Relaxed point defects in NaZr2Cu3O6 (C2/m)

Each is one defect in a periodic cell, named by the atoms that it adds and removes. Nearby atoms may have rearranged, and its site needn't be the most stable one. Unless it was free, the lattice is the bulk crystal's, which may come from another functional.

Na in place of one O atom (Cu15Na6O29Zr10, charge -2, atomic moments summing to 0.6 μB), loosely relaxed in r2SCAN:
60
Lattice="-7.6597 0 5.782 0 9.9599 0 -6.687 4.98 -5.7626" pbc="T T T"
O -7.799 6.739 -4.817
O -7.472 9.952 -4.683
O -7.809 13.095 -4.687
Cu -4.926 7.564 -3.179
Na -3.742 9.945 -3.117
Cu -7.466 6.914 -3.002
Cu -5.143 12.242 -2.97
Cu -4.694 5.041 -2.909
Cu -10.407 11.842 -2.861
Cu -7.705 13.012 -2.85
Cu -7.652 9.972 -2.839
O -7.52 6.868 -1.157
O -2.298 9.933 -1.202
O -4.676 11.819 -1.217
O -4.979 5.025 -1.08
O -1.859 6.82 -1.089
O -4.729 8.102 -1.126
O -2.016 3.281 -0.983
O -10.764 4.964 -1.049
O -10.436 7.971 -1.031
O -7.901 10.002 -1.008
O -10.327 11.733 -1.045
O -7.644 13.049 -1.018
O -13.031 7.057 -0.801
Na -11.484 9.902 -0.453
Zr -5.783 3.312 -0.103
Na -8.613 4.956 -0.08
Zr -2.935 8.298 -0.084
Na -5.762 9.939 -0.06
Zr -11.459 13.196 -0.118
Zr -2.946 1.648 -0.038
Zr -0.077 6.625 0.003
Zr -5.769 6.664 -0.029
Zr -8.655 8.3 -0.011
Na -2.952 4.998 0.145
Zr -11.413 6.526 0.327
Zr -8.583 11.578 0.376
O -12.302 4.762 1.042
O -6.514 4.952 1.035
O -12.555 11.732 1.026
O -6.593 11.762 0.999
O -4.017 3.066 1.084
O -9.759 3.195 1.081
O -9.486 6.748 1.092
O -3.975 6.859 1.094
O -6.817 8.147 1.053
O -9.545 9.845 1.093
O -3.659 9.948 1.071
Cu -6.854 4.78 2.829
Cu -9.157 2.937 2.921
Cu -3.951 2.972 2.912
Cu -10.222 6.696 2.899
Cu -6.756 8.289 2.865
Cu -3.911 9.943 2.888
Cu -6.936 1.961 3
Cu -8.797 10.475 3.006
O -6.999 4.985 4.654
O -6.676 8.073 4.669
Zr -7.792 3.299 5.647
Na -7.656 9.948 5.753

Na in place of one O atom (Cu15Na6O29Zr10, charge -4, atomic moments summing to 0.7 μB), loosely relaxed in r2SCAN:
60
Lattice="-7.6597 0 5.782 0 9.9599 0 -6.687 4.98 -5.7626" pbc="T T T"
Zr -6.804 8.329 -5.45
O -7.812 13.154 -4.831
O -7.829 6.624 -4.722
O -7.609 10.109 -4.735
Cu -5.114 7.798 -3.119
Na -3.873 10.23 -3.105
Cu -5.286 12.569 -2.97
Cu -7.687 13.204 -2.972
Cu -4.824 5.115 -2.912
Cu -7.449 6.859 -2.887
Cu -10.374 11.891 -2.902
Cu -7.021 9.319 -2.817
O -2.344 9.97 -1.272
O -1.832 6.834 -1.23
O -4.642 11.716 -1.229
O -10.409 7.95 -1.086
O -7.854 9.919 -1.056
O -10.339 11.773 -1.093
O -7.748 13.11 -1.114
O -1.814 3.121 -0.978
O -10.731 4.925 -1.012
O -4.96 5.126 -1.045
O -7.544 6.731 -1.013
O -4.84 8.126 -0.984
O -13.111 7.148 -0.655
Na -11.462 9.889 -0.483
Zr -5.782 3.309 -0.338
Zr -2.94 8.272 -0.223
Zr -2.947 1.602 -0.004
Na -2.921 4.981 -0.017
Zr -8.603 8.248 0.032
Zr -11.497 13.156 -0.036
Na -8.613 4.91 0.052
Zr -5.78 6.653 0.147
Na -5.772 9.945 0.064
Zr -8.548 11.519 0.12
Zr -11.411 6.531 0.253
O -6.707 1.933 0.905
O -4.028 3.085 1.003
O -12.298 4.807 1.027
O -9.549 9.89 1.036
O -6.48 4.868 1.081
O -9.524 6.741 1.099
O -3.876 6.832 1.065
O -3.656 9.908 1.063
O -12.548 11.685 1.074
O -9.709 3.014 1.157
O -6.85 8.101 1.16
Cu -3.975 2.962 2.848
Cu -6.747 4.714 2.896
Cu -10.538 6.916 2.861
Cu -6.677 9.051 2.935
Cu -4.038 9.93 2.887
Cu -8.753 10.255 2.919
Cu -6.731 1.518 3.041
Cu -9.327 2.954 2.966
O -6.534 7.965 4.622
O -6.994 4.891 4.719
Zr -7.728 6.628 5.705
Na -7.647 9.965 5.658

Na in place of one Zr atom (Cu15Na6O30Zr9, charge -3), loosely relaxed in r2SCAN:
60
Lattice="-7.6597 0 5.782 0 9.9599 0 -6.687 4.98 -5.7626" pbc="T T T"
Na -6.688 8.307 -5.756
Zr -6.686 11.547 -5.759
O -7.743 13.197 -4.703
O -7.874 6.635 -4.614
O -7.518 10.175 -4.613
Cu -4.708 4.952 -2.88
Cu -4.618 8.112 -2.855
Cu -10.513 11.74 -2.872
Cu -4.782 11.831 -2.88
Cu -7.659 13.14 -2.89
Cu -7.694 6.703 -2.843
Cu -7.721 10.079 -2.844
O -7.587 3.138 -1.068
O -2.046 3.128 -1.126
O -10.635 4.956 -1.058
O -4.986 4.978 -1.081
O -1.826 6.868 -1.074
O -10.359 8.121 -1.069
O -2.18 9.945 -1.085
O -10.424 11.764 -1.059
O -4.756 11.753 -1.061
O -7.516 6.82 -1.036
O -4.681 8.091 -1.038
O -7.862 9.948 -1.034
Zr -5.73 3.295 -0.055
Zr -11.491 13.311 -0.053
Zr -2.793 1.704 0.018
Na -8.606 4.969 0.04
Na -2.802 4.955 -0.004
Zr -5.716 6.626 0.023
Zr -11.546 6.688 0.006
Zr -8.611 8.271 0.041
Na -11.539 9.936 0.016
Na -5.737 9.949 -0.024
Zr -8.628 11.609 0.022
Zr -2.849 8.328 0.056
O -9.666 3.123 1.059
O -3.992 3.135 1.077
O -12.157 4.965 1.098
O -6.48 4.956 1.052
O -9.578 6.783 1.072
O -3.909 6.781 1.077
O -12.298 8.112 1.144
O -6.762 8.123 1.083
O -9.357 9.949 1.094
O -3.71 9.926 1.069
O -6.814 11.805 1.052
O -12.509 11.85 1.085
Cu -6.649 1.737 2.861
Cu -9.721 3.142 2.874
Cu -3.827 3.126 2.885
Cu -6.621 5.095 2.861
Cu -9.562 6.853 2.891
Cu -6.682 8.161 2.905
Cu -9.63 9.92 2.894
Cu -3.829 9.947 2.887
O -6.469 1.67 4.633
O -6.824 5.2 4.63
O -6.606 8.218 4.719
Na -7.656 0.065 5.777

Cu in place of one O atom (Cu16Na5O29Zr10, charge +1), loosely relaxed in r2SCAN:
60
Lattice="-7.6597 0 5.782 0 9.9599 0 -6.687 4.98 -5.7626" pbc="T T T"
O -7.761 6.761 -4.715
O -7.766 13.076 -4.704
O -7.462 9.974 -4.643
Cu -4.813 7.745 -3.047
Cu -4.77 5.035 -2.857
Cu -7.523 6.847 -2.911
Cu -10.48 7.874 -2.873
Cu -4.792 11.746 -2.884
Cu -10.389 12.004 -2.896
Cu -7.652 12.995 -2.882
Cu -7.587 9.983 -2.823
O -1.837 6.778 -1.063
O -7.516 6.852 -1.092
O -10.377 7.973 -1.056
O -4.677 8.009 -1.122
O -2.195 9.941 -1.111
Na -11.467 9.956 -1.119
O -4.699 11.797 -1.069
O -10.32 11.893 -1.081
O -7.522 13.001 -1.058
O -1.839 3.155 -1.014
O -4.997 4.95 -1.049
O -10.779 4.962 -1.031
O -7.861 9.959 -1.018
Na -8.589 4.949 -0.143
Zr -2.911 1.607 0.003
Zr -5.754 3.309 0.03
Zr -5.741 6.62 0.012
Zr -0.055 6.627 -0.005
Zr -8.585 8.288 0.027
Zr -2.913 8.274 -0.046
Na -5.74 9.928 -0.007
Zr -11.451 13.23 0.037
Zr -0.098 3.335 0.064
Na -2.913 4.968 0.073
Zr -11.406 6.568 0.131
Zr -8.59 11.597 0.12
O -9.673 3.139 1.133
O -3.949 3.074 1.093
O -12.228 4.905 1.121
O -6.555 4.958 1.053
O -9.595 6.756 1.095
O -3.94 6.827 1.084
O -6.798 8.09 1.105
O -9.397 9.923 1.065
O -3.635 9.924 1.087
O -12.464 11.596 1.052
O -6.804 1.869 1.191
Cu -12.166 9.657 1.554
Cu -7.006 4.915 2.817
Cu -9.809 9.894 2.843
Cu -9.523 3.216 2.944
Cu -9.621 6.718 2.908
Cu -6.644 8.067 2.921
Cu -3.89 9.928 2.901
Cu -6.611 2.012 3.018
O -7.097 4.948 4.645
O -6.581 8.063 4.75
O -6.485 2.015 4.878
Na -7.662 9.948 5.748

Cu in place of one O atom (Cu16Na5O29Zr10, charge +3), loosely relaxed in r2SCAN:
60
Lattice="-7.6597 0 5.782 0 9.9599 0 -6.687 4.98 -5.7626" pbc="T T T"
Na -6.704 4.95 -5.581
O -7.793 6.853 -4.733
O -7.81 12.999 -4.689
O -7.282 9.851 -4.62
Cu -4.712 4.818 -2.898
Cu -7.813 6.795 -2.914
Cu -10.427 7.773 -2.889
Cu -7.68 12.972 -2.88
Cu -10.43 14.852 -2.899
Cu -7.406 9.896 -2.783
Cu -5.06 11.719 -2.781
Cu -4.537 9.356 -2.513
Na -11.527 9.88 -1.401
O -4.718 8.093 -1.151
O -2.029 3.145 -1.091
O -10.649 4.839 -1.098
O -5.017 4.88 -1.094
O -7.615 6.787 -1.105
O -10.368 7.998 -1.081
O -10.378 11.818 -1.132
O -7.536 13.007 -1.066
O -1.864 6.683 -1.049
O -7.85 9.885 -0.988
O -2.058 9.907 -1.01
O -4.783 11.68 -0.988
O -13.177 7.018 -0.852
Zr -0.278 3.335 -0.193
Zr -11.335 6.428 -0.131
Zr -5.758 6.597 -0.136
Zr -2.919 8.209 -0.064
Na -8.581 4.89 -0.04
Zr -0.084 6.59 -0.005
Zr -8.569 11.585 -0.029
Zr -11.487 13.195 0.001
Zr -2.955 1.544 0.052
Zr -5.773 3.298 0.078
Na -2.973 4.939 0.147
Zr -8.587 8.207 0.057
Na -5.806 9.896 0.295
O -6.554 4.976 1.016
O -4.003 6.798 1.022
O -9.722 3.008 1.084
O -3.968 3.051 1.098
O -12.164 4.93 1.061
O -9.744 6.766 1.104
O -6.833 7.972 1.104
O -9.422 9.874 1.145
O -3.643 9.853 1.064
O -6.892 1.868 1.21
O -12.572 11.714 1.154
Cu -11.145 10.551 1.425
Cu -7.084 4.983 2.755
Cu -3.745 6.989 2.809
Cu -9.658 3.175 2.88
Cu -9.528 6.685 2.91
Cu -6.794 7.941 2.928
Cu -6.666 2.005 3.034
Cu -9.493 9.714 2.99
O -7.106 4.968 4.587
O -6.61 8.023 4.752

Cu in place of one O atom (Cu16Na5O29Zr10, charge -1), loosely relaxed in r2SCAN:
60
Lattice="-7.6597 0 5.782 0 9.9599 0 -6.687 4.98 -5.7626" pbc="T T T"
Na -6.695 4.965 -5.701
Zr -6.759 8.288 -5.563
O -7.474 10.021 -4.661
O -7.729 13.066 -4.686
O -7.915 6.855 -4.646
Cu -4.719 7.877 -3.061
Cu -6.886 6.822 -3.014
Cu -4.86 5.499 -2.892
Cu -4.917 11.805 -2.855
Cu -7.608 12.959 -2.862
Cu -7.5 10.008 -2.835
O -7.629 6.78 -1.183
O -4.644 8.249 -1.057
O -2.173 9.929 -1.085
O -10.311 11.795 -1.123
O -1.779 3.151 -1.037
O -4.917 4.823 -1.045
O -10.804 4.989 -1.009
O -1.89 6.834 -1.049
O -10.429 7.902 -1.012
Na -11.477 9.869 -1.045
O -7.838 9.922 -1.043
O -4.743 11.8 -1.041
O -7.516 12.969 -1.034
O -13.195 6.949 -0.8
Zr -5.729 6.62 -0.347
Zr -2.902 1.632 -0.074
Na -8.613 4.929 -0.132
Zr -8.574 8.211 -0.035
Zr -11.454 13.219 -0.046
Zr -5.761 3.333 0.109
Na -2.907 4.952 0.086
Zr -2.939 8.313 0.079
Na -5.753 9.94 0.083
Zr -8.585 11.541 0.124
Zr -11.473 6.553 0.331
O -6.567 5.02 0.994
O -3.993 6.788 1.015
O -6.773 8.011 0.99
O -9.687 3.07 1.105
O -3.954 3.061 1.129
O -12.141 4.739 1.148
O -9.58 6.718 1.122
O -9.301 9.864 1.082
O -3.622 9.989 1.135
O -12.567 11.734 1.056
O -6.83 1.849 1.252
Cu -12.155 9.821 1.569
Cu -6.959 4.962 2.781
Cu -3.801 6.934 2.818
Cu -6.613 7.98 2.805
Cu -9.956 9.706 2.834
Cu -3.91 0.018 2.937
Cu -3.899 2.856 2.934
Cu -9.476 3.185 2.917
Cu -9.733 6.805 2.926
Cu -6.605 2 3.085
O -7.111 4.922 4.619
O -6.589 8.043 4.64
Zr -7.724 6.626 5.686

Cu in place of one O atom (Cu16Na5O29Zr10, charge -3), relaxed in r2SCAN:
60
Lattice="-7.6597 0 5.782 0 9.9599 0 -6.687 4.98 -5.7626" pbc="T T T"
Na -6.693 5.012 -5.583
Zr -6.722 8.362 -5.343
O -7.652 10.11 -4.794
O -7.74 13.079 -4.679
O -7.946 6.842 -4.632
Cu -4.926 5.818 -2.964
Cu -5.105 8.21 -2.968
Cu -7.122 7.008 -2.881
Cu -4.935 10.754 -2.945
Cu -7.753 13.027 -2.871
Cu -7.116 9.556 -2.806
Cu -10.563 14.899 -2.833
O -4.987 4.872 -1.166
O -1.901 6.968 -1.169
O -4.715 11.767 -1.151
O -10.411 7.93 -1.09
O -8.007 9.914 -1.074
O -10.37 11.826 -1.104
O -7.573 13.004 -1.059
O -1.753 3.154 -1.018
O -10.784 4.923 -1.013
O -7.692 6.652 -1.038
Na -11.505 9.901 -1.047
O -2.018 9.952 -0.973
O -4.661 8.275 -0.918
O -13.217 7.018 -0.787
Zr -5.731 6.63 -0.31
Zr -2.89 1.671 -0.115
Zr -5.726 3.305 -0.054
Na -2.907 4.983 -0.127
Na -8.63 4.875 0.03
Zr -8.592 8.169 -0.018
Zr -8.594 11.548 0.035
Zr -2.914 8.304 0.097
Na -5.759 9.971 0.068
Zr -11.553 13.168 0.098
Zr -11.435 6.521 0.213
O -3.976 3.1 1.048
O -6.49 4.959 1.009
O -3.966 6.735 1.02
O -6.771 8.065 0.985
O -9.705 3.005 1.143
O -9.579 6.703 1.101
O -3.622 10.022 1.122
O -12.695 11.815 1.051
O -6.833 1.873 1.192
O -12.188 4.818 1.157
O -9.293 9.892 1.172
Cu -11.187 9.219 1.557
Cu -6.855 4.862 2.808
Cu -3.804 6.945 2.823
Cu -6.588 8.126 2.795
Cu -3.905 2.913 2.858
Cu -9.392 3.042 2.948
Cu -10.396 7.206 2.859
Cu -9.417 10.033 3.015
Cu -6.693 2.034 3.074
O -7.04 4.928 4.647
O -6.586 8.111 4.613
Zr -7.752 6.624 5.653

Cu in place of one O atom (Cu16Na5O29Zr10, charge +2, atomic moments summing to 0.7 μB), loosely relaxed in r2SCAN:
60
Lattice="-7.6597 0 5.782 0 9.9599 0 -6.687 4.98 -5.7626" pbc="T T T"
O -7.748 6.781 -4.743
O -7.749 13.076 -4.734
O -7.354 9.955 -4.649
Cu -4.803 9.734 -3.917
Cu -4.774 7.641 -2.951
Cu -4.77 5.018 -2.879
Cu -7.479 6.853 -2.936
Cu -4.83 11.891 -2.857
Cu -10.471 11.971 -2.888
Cu -7.628 13.031 -2.91
Cu -7.416 9.918 -2.822
O -2.255 9.944 -1.166
O -10.711 4.88 -1.059
O -5.008 4.959 -1.071
O -1.852 6.759 -1.084
O -7.514 6.864 -1.109
O -10.367 8.003 -1.083
O -4.69 8.044 -1.093
O -4.701 11.811 -1.055
O -10.341 11.896 -1.078
O -7.515 13.011 -1.088
O -1.891 3.186 -1.042
O -7.818 9.937 -1.031
Na -11.408 9.963 -0.773
Zr -0.155 3.337 -0.061
Na -8.557 4.931 -0.101
Zr -11.347 6.483 -0.056
Zr -2.925 1.598 0.012
Zr -5.758 3.315 0.03
Zr -5.746 6.619 0.017
Zr -8.583 8.284 0.033
Zr -2.906 8.272 -0.04
Na -5.738 9.931 0.035
Zr -8.574 11.59 0.048
Na -2.925 4.973 0.118
Zr -11.444 13.19 0.113
O -9.463 9.929 1.009
O -9.637 3.117 1.122
O -3.945 3.087 1.08
O -12.197 4.939 1.098
O -6.531 4.964 1.057
O -9.651 6.765 1.075
O -3.941 6.83 1.079
O -6.819 8.075 1.118
O -3.617 9.923 1.079
O -12.508 11.628 1.093
O -6.82 1.871 1.174
Cu -6.848 4.903 2.84
Cu -9.972 9.841 2.77
Cu -3.855 2.966 2.878
Cu -9.541 3.209 2.923
Cu -9.712 6.747 2.887
Cu -6.614 8.051 2.926
Cu -3.862 9.866 2.882
Cu -6.591 2.031 2.996
O -7.001 4.954 4.653
O -6.55 8.074 4.752
O -6.486 2.009 4.866
Zr -7.711 6.646 5.703
Na -7.647 9.952 5.759

Cu in place of one O atom (Cu16Na5O29Zr10, charge -2, atomic moments summing to 0.7 μB), loosely relaxed in r2SCAN:
60
Lattice="-7.6597 0 5.782 0 9.9599 0 -6.687 4.98 -5.7626" pbc="T T T"
Na -6.68 4.972 -5.711
Zr -6.777 8.284 -5.604
O -7.901 6.846 -4.658
O -7.484 10.016 -4.678
O -7.748 13.075 -4.696
Cu -6.804 6.914 -3.041
Cu -4.62 7.896 -3.043
Cu -4.742 5.551 -2.868
Cu -7.612 12.947 -2.87
Cu -10.581 5.001 -2.822
Cu -10.599 7.852 -2.79
Cu -7.447 9.961 -2.842
Cu -4.902 11.846 -2.833
O -7.592 6.806 -1.212
O -4.939 4.807 -1.053
O -1.857 6.813 -1.068
O -7.824 9.916 -1.052
O -2.157 9.957 -1.123
O -10.313 11.786 -1.128
O -1.82 3.158 -1.049
O -10.777 4.997 -1.003
O -10.437 7.947 -0.967
O -4.717 8.304 -0.996
Na -11.492 9.886 -0.998
O -4.739 11.795 -1.018
O -7.504 12.956 -1.038
O -13.166 6.968 -0.792
Zr -5.719 6.626 -0.344
Na -8.59 4.929 -0.182
Zr -2.897 1.607 -0.058
Zr -11.446 13.252 -0.054
Zr -8.567 8.196 0.007
Zr -2.928 8.317 -0.034
Zr -5.759 3.329 0.118
Na -2.913 4.947 0.065
Zr -8.585 11.509 0.121
Na -5.758 9.951 0.152
Zr -11.453 6.588 0.429
O -6.557 5.024 0.995
O -3.955 6.789 0.99
O -6.747 7.998 1.003
O -9.691 3.065 1.094
O -12.201 4.751 1.115
O -9.476 6.639 1.075
O -9.202 9.859 1.138
O -3.589 9.964 1.137
O -12.586 11.782 1.08
O -3.959 3.049 1.157
O -6.829 1.854 1.263
Cu -12.33 9.858 1.586
Cu -6.929 4.966 2.782
Cu -3.784 6.91 2.802
Cu -6.559 7.962 2.807
Cu -10.26 9.442 2.765
Cu -9.543 3.203 2.909
Cu -9.999 6.805 2.893
Cu -6.562 2.005 3.094
O -7.104 4.927 4.614
O -6.577 8.032 4.635
Zr -7.733 6.635 5.692

Cu in place of one O atom (Cu16Na5O29Zr10, charge -4, atomic moments summing to 0.6 μB), loosely relaxed in r2SCAN:
60
Lattice="-7.6597 0 5.782 0 9.9599 0 -6.687 4.98 -5.7626" pbc="T T T"
Na -6.697 5.006 -5.576
Zr -6.729 8.324 -5.402
O -7.646 10.082 -4.765
O -7.806 13.079 -4.701
O -7.967 6.856 -4.605
Cu -5.035 8.207 -3.039
Cu -4.869 5.821 -2.905
Cu -7.04 7.01 -2.9
Cu -4.886 10.752 -2.919
Cu -7.786 13.054 -2.896
Cu -7.065 9.553 -2.83
O -1.803 6.916 -1.199
O -10.39 11.829 -1.159
O -4.995 4.86 -1.145
O -7.685 6.678 -1.071
O -7.977 9.897 -1.109
O -4.722 11.762 -1.116
O -7.576 13.041 -1.089
O -1.771 3.115 -1.04
O -10.824 4.969 -1.008
O -10.451 7.959 -1.05
Na -11.542 9.913 -0.984
O -1.985 9.989 -0.985
O -4.782 8.33 -0.848
Zr -5.746 6.63 -0.287
Na -2.884 4.974 -0.174
Zr -2.908 1.653 -0.062
Zr -2.921 8.293 -0.105
Zr -8.602 11.545 -0.057
Zr -5.739 3.304 -0.039
Na -8.652 4.895 -0.011
Zr -0.068 6.619 -0.04
Zr -8.616 8.15 -0.008
Zr -11.541 13.223 0.073
Na -5.787 9.973 0.193
Zr -11.493 6.598 0.35
O -6.51 4.955 1.023
O -3.925 6.725 0.95
O -6.807 8.033 1.023
O -6.858 1.869 1.139
O -9.698 2.994 1.098
O -3.994 3.098 1.08
O -9.53 6.673 1.083
O -3.591 9.973 1.115
O -12.657 11.841 1.076
O -12.214 4.815 1.178
O -9.226 9.924 1.155
Cu -11.064 9.265 1.632
Cu -6.878 4.857 2.822
Cu -3.8 6.913 2.763
Cu -6.63 8.118 2.827
Cu -3.952 2.909 2.897
Cu -9.391 2.992 2.916
Cu -10.406 7.222 2.896
Cu -3.897 9.946 2.931
Cu -6.769 1.941 3.046
Cu -9.278 10.122 3.011
O -6.6 8.1 4.642
O -7.063 4.923 4.663
O -6.569 1.982 4.941

Cu in place of one Zr atom (Cu16Na5O30Zr9, charge -3), relaxed in r2SCAN:
60
Lattice="-7.6597 0 5.782 0 9.9599 0 -6.687 4.98 -5.7626" pbc="T T T"
Cu -6.682 8.335 -5.758
O -7.737 13.14 -4.702
O -7.812 6.653 -4.615
O -7.503 10.073 -4.628
Cu -4.725 4.98 -2.883
Cu -7.714 10.024 -2.85
Cu -10.514 11.743 -2.869
Cu -4.759 11.816 -2.883
Cu -7.642 13.089 -2.89
Cu -7.666 6.728 -2.84
Cu -4.66 8.126 -2.848
O -7.57 3.134 -1.069
O -1.968 3.151 -1.128
O -10.697 4.98 -1.06
O -4.982 4.982 -1.079
O -1.817 6.845 -1.071
O -10.389 8.125 -1.063
O -2.143 9.948 -1.073
O -10.419 11.783 -1.056
O -4.708 11.763 -1.063
O -7.533 6.82 -1.027
O -4.679 8.102 -1.029
O -7.87 9.945 -1.034
Zr -5.711 3.285 -0.056
Zr -2.738 1.724 0.018
Na -8.625 4.979 0.02
Na -2.801 4.957 -0.012
Zr -5.721 6.632 0.026
Zr -11.607 6.718 0.006
Zr -8.626 8.271 0.044
Na -11.534 9.941 0.017
Na -5.721 9.958 -0.007
Zr -14.342 11.487 0.021
Zr -8.62 11.612 0.019
Zr -11.506 13.315 -0.044
Zr -2.839 8.327 0.052
O -9.668 3.136 1.047
O -6.476 4.95 1.037
O -3.958 3.14 1.069
O -12.194 4.979 1.091
O -9.632 6.801 1.073
O -3.913 6.791 1.079
O -12.366 8.149 1.148
O -6.778 8.123 1.087
O -3.66 9.942 1.073
O -9.359 9.957 1.096
O -12.517 11.833 1.083
O -6.802 11.807 1.05
Cu -6.608 5.061 2.849
Cu -3.836 0.031 2.887
Cu -6.687 1.781 2.869
Cu -9.675 3.15 2.867
Cu -3.83 3.124 2.884
Cu -9.593 6.842 2.894
Cu -6.701 8.127 2.909
Cu -9.609 9.942 2.901
O -6.808 5.14 4.62
O -6.56 1.732 4.652
O -6.614 8.174 4.722
Na -7.656 0.046 5.779

Cu in place of one Zr atom (Cu16Na5O30Zr9, charge -2, atomic moments summing to 1 μB), loosely relaxed in r2SCAN:
60
Lattice="-7.6597 0 5.782 0 9.9599 0 -6.687 4.98 -5.7626" pbc="T T T"
Na -6.695 5.003 -5.736
O -7.366 9.89 -4.711
O -7.762 13.083 -4.692
O -7.866 6.56 -4.567
Cu -4.754 5.006 -2.883
Cu -4.838 8.13 -2.897
Cu -7.602 9.878 -2.907
Cu -4.767 11.816 -2.875
Cu -7.64 13.102 -2.885
Cu -7.687 6.689 -2.806
O -7.557 3.127 -1.066
O -10.755 5.021 -1.072
O -4.971 4.98 -1.076
O -1.809 6.809 -1.07
O -10.417 8.135 -1.071
O -4.688 8.078 -1.074
O -2.139 9.93 -1.094
O -7.881 9.962 -1.086
O -10.405 11.837 -1.055
O -4.672 11.778 -1.064
O -1.727 3.112 -1.034
O -7.556 6.806 -1.003
Zr -2.743 1.677 0.023
Zr -5.704 3.292 -0.046
Na -2.774 4.927 -0.009
Na -8.64 4.989 0.041
Zr -5.729 6.628 0.027
Zr -11.592 6.719 -0.001
Cu -14.301 8.279 0.028
Zr -8.622 8.299 0.007
Zr -2.846 8.308 0.016
Na -11.525 9.963 0.01
Na -5.72 9.96 -0.012
Zr -14.322 11.508 0.017
Zr -8.614 11.628 0.03
Zr -11.51 13.321 -0.018
O -6.487 4.945 1.023
O -9.672 3.137 1.103
O -3.93 3.133 1.056
O -12.193 5.012 1.094
O -3.922 6.796 1.074
O -9.705 6.871 1.081
O -6.794 8.127 1.083
O -12.559 8.167 1.077
O -3.662 9.919 1.059
O -9.351 9.966 1.08
O -12.513 11.848 1.096
O -6.8 11.823 1.082
Cu -6.597 5.059 2.827
Cu -6.781 1.907 2.916
Cu -9.479 3.114 2.934
Cu -3.822 3.139 2.873
Cu -3.866 6.823 2.893
Cu -9.6 6.852 2.898
Cu -6.695 8.145 2.909
Cu -9.57 9.95 2.888
Cu -3.853 9.971 2.875
O -6.766 5.225 4.588
O -6.656 1.865 4.721
O -6.613 8.189 4.73

Zr in place of one O atom (Cu15Na5O29Zr11, charge +2, atomic moments summing to 1.5 μB), loosely relaxed in r2SCAN:
60
Lattice="-7.6597 0 5.782 0 9.9599 0 -6.687 4.98 -5.7626" pbc="T T T"
Zr -6.731 11.562 -5.521
Zr -6.705 5.022 -5.338
O -7.701 6.796 -4.756
O -7.458 9.834 -4.708
O -7.702 13.241 -4.627
Cu -4.714 7.759 -3.134
Cu -7.319 6.437 -2.869
Cu -7.73 9.841 -2.901
Cu -10.074 4.872 -2.759
Cu -5.1 5.099 -2.844
Cu -4.734 11.958 -2.82
Cu -7.475 13.816 -2.76
Cu -10.661 8.228 -2.664
O -4.662 8.127 -1.122
O -7.952 9.956 -1.087
O -7.568 3.177 -0.974
O -1.998 3.194 -1
O -10.745 4.994 -1.018
O -4.986 5.015 -0.981
O -1.765 6.821 -0.953
O -7.527 6.915 -1.04
O -10.435 11.686 -1.032
O -4.636 11.868 -1.001
O -1.828 10 -0.882
O -10.571 8.112 -0.83
O -13.301 6.589 -0.672
Na -5.768 9.982 -0.295
Zr -2.936 8.296 -0.069
Zr -11.458 13.199 -0.114
Zr -5.745 6.702 0.031
Zr -5.771 3.383 0.06
Na -8.57 4.977 0.126
Na -2.927 5.008 0.114
Zr -8.595 8.308 0.058
Zr -8.586 11.607 0.058
Zr -2.964 1.725 0.197
Zr -11.38 6.598 0.307
Na -11.452 9.965 0.363
O -9.769 3.103 1.093
O -12.34 4.821 1.101
O -3.908 6.906 1.111
O -3.554 9.937 1.147
O -6.766 11.767 1.13
O -12.541 11.882 1.145
O -6.42 5.048 1.185
O -9.543 6.751 1.179
O -6.826 8.115 1.194
O -9.24 9.968 1.217
O -3.989 3.126 1.269
Cu -7.348 2.894 2.621
Cu -9.719 3.14 2.936
Cu -3.903 6.765 2.922
Cu -6.568 5.125 3.023
Cu -9.588 6.887 3.003
Cu -6.944 7.983 3.034
Cu -9.358 9.932 3.049
Na -6.03 10.567 2.987
O -6.772 5.117 4.858
O -6.796 8.343 4.861
Zr -7.733 3.34 5.424

Zr in place of one O atom (Cu15Na5O29Zr11, charge +4), loosely relaxed in r2SCAN:
60
Lattice="-7.6597 0 5.782 0 9.9599 0 -6.687 4.98 -5.7626" pbc="T T T"
O -7.351 9.972 -4.665
O -7.709 13.166 -4.745
O -7.601 6.664 -4.57
Zr -6.191 5.938 -3.167
Cu -4.662 8.035 -3.122
Cu -8.589 7.184 -2.894
Cu -7.592 9.964 -2.868
Cu -4.688 11.808 -2.874
Cu -7.67 13.18 -2.927
Cu -4.002 4.332 -2.813
Cu -10.436 5.041 -2.791
O -5.221 5.073 -1.433
O -7.369 6.862 -1.423
O -4.633 8.089 -1.168
O -2.242 10.028 -1.153
O -7.574 3.147 -1.108
O -1.784 6.832 -1.097
O -7.83 10.034 -1.071
O -4.642 11.81 -1.054
O -1.795 3.118 -0.98
O -10.756 5.019 -0.956
O -10.5 8.144 -1.041
O -10.386 11.887 -1.049
Zr -5.772 3.34 -0.075
Zr -2.857 8.321 -0.085
Zr -8.587 8.358 -0.122
Na -11.439 10.045 -0.105
Zr -5.677 6.72 0.041
Na -5.724 9.98 0.036
Zr -11.477 13.249 0.021
Zr -2.923 1.627 0.08
Na -8.557 4.975 0.089
Zr -11.388 6.629 0.095
Zr -8.592 11.648 0.058
Na -2.822 5.017 0.204
O -6.355 5.012 1.034
O -9.573 6.858 1.036
O -6.842 8.089 0.993
O -9.348 9.925 1.023
O -6.791 1.972 1.114
O -3.963 3.191 1.066
O -3.906 6.862 1.057
O -3.553 9.946 1.148
O -12.53 11.825 1.101
O -9.686 3.148 1.156
O -12.486 5.046 1.238
Cu -6.63 7.976 2.816
Cu -9.74 9.926 2.808
Cu -6.573 2.105 2.941
Cu -4.017 3.231 2.895
Cu -6.542 4.981 2.876
Cu -9.621 6.836 2.865
Cu -3.865 6.892 2.889
Cu -9.56 3.124 2.967
O -6.529 8.055 4.641
O -6.878 4.964 4.696
O -6.461 2.022 4.8
Na -7.647 9.983 5.178
Zr -7.697 3.404 5.727
Zr -7.649 6.682 5.768
